Relaxed surfaces of Ti6N7 (Cm)

Miller indices refer to the conventional cell with roughly a = 15.2 Å, b = 12.6 Å, c = 9.4 Å, beta = 119.8°. A slab's termination, or an adsorbate's site, needn't be the most stable one. Unless it was free, the lattice is the bulk crystal's, which may come from another functional.

A (010) slab (84 N and 72 Ti atoms), relaxed in r2SCAN:
156
Lattice="9.4166 0 0 -1.879 13.1765 0 0 0 25.4714" pbc="T T F"
N 2.734 3.782 7.31
N 6.492 5.696 7.286
N -0.971 11.155 7.264
N 5.335 12.193 7.268
N 3.651 6.612 7.431
N 4.573 0.03 7.51
N 1.91 1.035 7.539
N 8.296 2.02 7.514
N 5.561 2.855 7.496
N -0.095 4.693 7.499
N 0.815 7.508 7.456
N 7.409 8.478 7.501
N 4.581 9.439 7.507
N 1.746 10.348 7.463
Ti 6.612 0.893 7.606
Ti 0.805 2.756 7.642
Ti 4.612 4.763 7.609
Ti 1.798 5.547 7.605
Ti 8.338 6.566 7.628
Ti 5.593 7.551 7.61
Ti 2.694 8.443 7.595
Ti -0.173 9.426 7.593
Ti 3.624 11.325 7.595
Ti 0.643 12.285 7.605
Ti 3.669 1.973 7.67
Ti 7.395 3.832 7.656
Ti 6.565 10.744 7.699
N 4.613 4.754 9.546
N 1.759 5.674 9.542
Ti 3.73 6.519 9.543
Ti 4.709 0.019 9.6
N 9.39 0.146 9.589
Ti 1.615 0.857 9.613
N 6.475 0.979 9.563
Ti 8.405 1.636 9.625
N 3.753 1.867 9.586
N 0.756 2.79 9.575
Ti 5.535 2.998 9.602
N 7.439 3.77 9.593
Ti -0.149 4.682 9.61
N 8.413 6.612 9.572
Ti 0.875 7.515 9.613
N 5.508 7.617 9.557
N 2.708 8.485 9.557
Ti 7.425 8.473 9.598
N -0.109 9.348 9.568
Ti 4.584 9.507 9.591
N 6.432 10.302 9.557
Ti 1.615 10.409 9.579
N 3.539 11.27 9.563
N 0.856 12.283 9.551
Ti 6.6 10.652 11.548
Ti 3.671 2.004 11.643
Ti 7.359 3.854 11.61
Ti 4.588 4.79 11.571
Ti 1.841 5.608 11.636
N 3.662 6.613 11.612
Ti 0.688 12.27 11.615
N 4.592 0.03 11.685
Ti 6.58 0.873 11.66
N 1.868 1.024 11.702
N 8.33 1.971 11.712
Ti 0.815 2.794 11.663
N 5.554 2.839 11.686
N -0.115 4.702 11.693
Ti 8.347 6.579 11.652
N 0.828 7.512 11.695
Ti 5.536 7.528 11.671
Ti 2.725 8.391 11.716
N 7.413 8.525 11.692
N 4.594 9.439 11.68
Ti -0.126 9.45 11.661
N 1.743 10.38 11.685
Ti 3.627 11.294 11.652
N 2.724 3.789 11.817
N 6.477 5.696 11.778
N -0.996 11.245 11.771
N 5.426 12.209 11.798
N 4.652 4.656 13.7
N 1.657 5.621 13.673
N 6.493 10.377 13.655
N 0.829 12.285 13.693
Ti 1.768 0.94 13.8
N 6.476 0.924 13.776
Ti 8.373 1.803 13.756
N 3.645 1.936 13.779
N 0.825 2.851 13.791
Ti 5.522 2.862 13.81
N 7.391 3.792 13.786
Ti -0.141 4.706 13.82
N 8.361 6.619 13.786
Ti 0.932 7.462 13.812
N 5.637 7.612 13.77
N 2.682 8.559 13.759
Ti 7.44 8.592 13.828
N -0.094 9.427 13.785
Ti 4.584 9.382 13.809
N 3.654 11.291 13.778
Ti 5.61 12.197 13.836
Ti 2.699 13.167 13.82
N 9.31 0.025 13.859
Ti 2.831 4.064 13.924
Ti 6.336 5.682 13.857
Ti 1.711 10.443 13.861
Ti -1.059 11.378 13.9
Ti 2.757 8.224 15.847
N 4.644 0.024 15.9
Ti 6.523 0.926 15.859
N 1.739 1.029 15.914
Ti 3.656 1.885 15.873
N 8.356 1.897 15.914
N 5.538 2.76 15.903
Ti 0.816 2.918 15.88
N 2.663 3.713 15.914
Ti 7.263 3.821 15.892
N -0.23 4.681 15.908
N 6.503 5.694 15.92
Ti -0.938 6.607 15.871
N 3.742 6.734 15.883
Ti 5.383 7.445 15.859
N 0.827 7.567 15.909
N 7.522 8.455 15.886
N 4.525 9.379 15.896
Ti -0.112 9.587 15.87
N 1.791 10.358 15.878
N -1.034 11.342 15.926
Ti 3.62 11.27 15.861
N 5.528 12.262 15.93
Ti 7.499 13.107 15.928
Ti 2.796 4.156 17.773
Ti 7.438 8.561 17.801
Ti 4.573 9.344 17.83
Ti 1.747 10.42 17.815
Ti 2.69 13.154 17.844
Ti 1.824 0.963 17.862
Ti 8.342 1.855 17.876
Ti 5.475 2.838 17.878
Ti -0.145 4.737 17.876
Ti 6.291 5.697 17.866
Ti 0.964 7.481 17.866
N 5.679 7.623 17.933
Ti -1.036 11.351 17.863
Ti 5.567 12.135 17.866
N 9.299 0.023 18.041
N 6.463 0.919 18.015
N 3.64 1.89 17.97
N 0.812 2.851 17.964
N 7.394 3.759 18.008
N 8.342 6.618 17.961
N 2.648 8.608 17.957
N -0.087 9.443 17.975
N 3.674 11.281 17.972
N 4.677 4.567 18.207
N 1.566 5.605 18.203
N 6.502 10.37 18.161
N 0.844 12.285 18.186

A (20-1) slab (84 N and 72 Ti atoms), relaxed in r2SCAN with the first 61 atoms held:
156
Lattice="10.7238 0 0 -3.3203 10.1968 0 0 0 28.828" pbc="T T F"
N 9.501 0.888 11.616
N 1.219 4.139 11.763
N 3.845 7.757 11.763
Ti 0.075 2.341 12.006
Ti 5.201 9.401 12.006
N 1.811 1.407 12.15
N 6.627 8.039 12.15
Ti 2.909 3.138 12.289
N 4.227 4.717 12.271
Ti 5.32 6.459 12.289
Ti 3.222 0.193 12.803
N 4.578 1.853 12.763
Ti 5.791 3.582 12.807
N 7.059 5.27 12.763
Ti 8.218 7.074 12.803
N -1.16 8.628 12.795
N 7.418 2.4 13.244
Ti 6.29 0.655 13.291
Ti 8.728 4.013 13.291
N -0.765 5.758 13.303
N 1.691 9.142 13.303
Ti 0.578 7.367 13.384
N -0.38 2.96 13.792
Ti 0.982 4.591 13.829
N 2.138 6.234 13.824
Ti 3.342 7.842 13.829
N 4.471 9.641 13.792
N 2.571 3.384 14.318
Ti 3.67 5.121 14.329
N 4.982 6.704 14.318
N -3.21 10.117 14.499
Ti -1.776 9.076 14.693
N 3.027 0.416 14.844
Ti 4.092 2.163 14.773
N 5.434 3.841 14.818
Ti 6.614 5.637 14.773
N 7.946 7.19 14.844
N 5.871 0.928 15.311
Ti 7.19 2.566 15.257
N 8.339 4.327 15.311
Ti -1.057 6.051 15.324
N 0.028 7.765 15.336
Ti 1.323 9.328 15.324
Ti -0.7 3.008 15.737
Ti 4.327 9.931 15.737
N 8.723 1.453 15.918
N 0.432 4.751 15.865
N 3.02 8.315 15.865
Ti 10.416 0.223 16.211
Ti 2.122 3.66 16.339
Ti 4.58 7.046 16.339
N 3.423 5.301 16.364
N 0.88 1.955 16.47
N 5.817 8.755 16.47
Ti 2.491 0.724 16.829
Ti 7.487 7.604 16.829
N -1.992 9.232 16.793
N 3.791 2.443 16.864
Ti 5.064 4.109 16.881
N 6.255 5.836 16.864
N 6.692 2.927 17.247
N 1.864 6.433 7.196
N 10.555 0.122 7.583
Ti 3.295 5.394 7.573
Ti 1.157 1.784 7.731
N 2.25 3.461 7.665
N 4.809 6.985 7.665
Ti 6.066 8.544 7.731
N 2.622 0.682 8.133
N 7.567 7.492 8.133
N 4.986 4.166 8.153
Ti -1.917 9.178 8.229
Ti 3.94 2.522 8.291
Ti 6.225 5.67 8.291
N 5.384 1.128 8.747
N 7.997 4.728 8.747
N -0.331 8.026 8.667
Ti -1.561 6.367 8.859
Ti 1.334 6.817 8.876
Ti 0.866 9.71 8.859
Ti 6.99 0.186 9.333
N 8.357 1.719 9.256
Ti 9.391 3.492 9.333
N 0.034 5.134 9.259
N 2.532 8.575 9.259
N 2.954 5.641 9.504
Ti 9.914 0.588 9.567
N 0.481 2.231 9.569
Ti 1.679 3.981 9.644
Ti 4.137 7.368 9.644
N 5.431 9.048 9.569
N -2.374 9.51 10.08
Ti 2.131 1.012 10.229
N 3.356 2.758 10.188
Ti 4.589 4.454 10.202
N 5.82 6.152 10.188
Ti 7.101 7.857 10.229
Ti 5.035 1.641 10.771
N 6.217 3.273 10.813
Ti 7.402 4.902 10.771
N -1.982 6.646 10.767
N 0.47 10.024 10.767
Ti -0.819 8.381 10.871
N 6.69 0.332 11.25
N 9.159 3.733 11.25
Ti 7.895 2.054 11.274
Ti -0.225 5.489 11.338
N 0.823 7.189 11.272
Ti 2.114 8.712 11.338
Ti -0.391 8.07 17.265
Ti 5.454 1.252 17.366
Ti 7.902 4.623 17.366
N -1.595 6.364 17.367
N 0.858 9.743 17.367
Ti 0.037 5.173 17.804
Ti 2.496 8.56 17.804
N 7.082 0.04 17.909
N 9.558 3.451 17.909
Ti 8.236 1.806 17.961
N 1.246 6.881 17.963
Ti 2.966 5.633 18.329
Ti 0.456 2.216 18.418
N 1.706 3.967 18.408
N 4.16 7.346 18.408
Ti 5.437 9.078 18.418
N 9.9 0.598 18.482
N 4.536 4.492 18.77
N 2.204 1.188 18.951
N 6.956 7.733 18.951
Ti 3.611 2.766 19.145
Ti 5.891 5.907 19.145
N 5.014 1.44 19.367
N 7.587 4.984 19.367
N -0.736 8.32 19.539
Ti -1.995 6.666 19.633
Ti 0.448 10.03 19.633
Ti 6.709 0.426 19.845
Ti 9.076 3.686 19.845
Ti 0.909 7.126 19.825
N -0.344 5.456 19.923
N 2.109 8.835 19.923
N 7.978 1.994 20.016
Ti 1.374 4.301 20.309
Ti 3.739 7.559 20.309
Ti 9.581 0.829 20.371
N 2.415 6.033 20.37
N 0.025 2.572 20.454
N 4.965 9.377 20.454
Ti 1.744 1.455 20.833
Ti 6.56 8.088 20.833
N 2.75 3.056 20.864
N 5.349 6.636 20.864
N -3.007 9.969 21.212
Ti -1.52 8.89 21.336
N 3.091 0.1 21.373
N 8.265 7.226 21.373
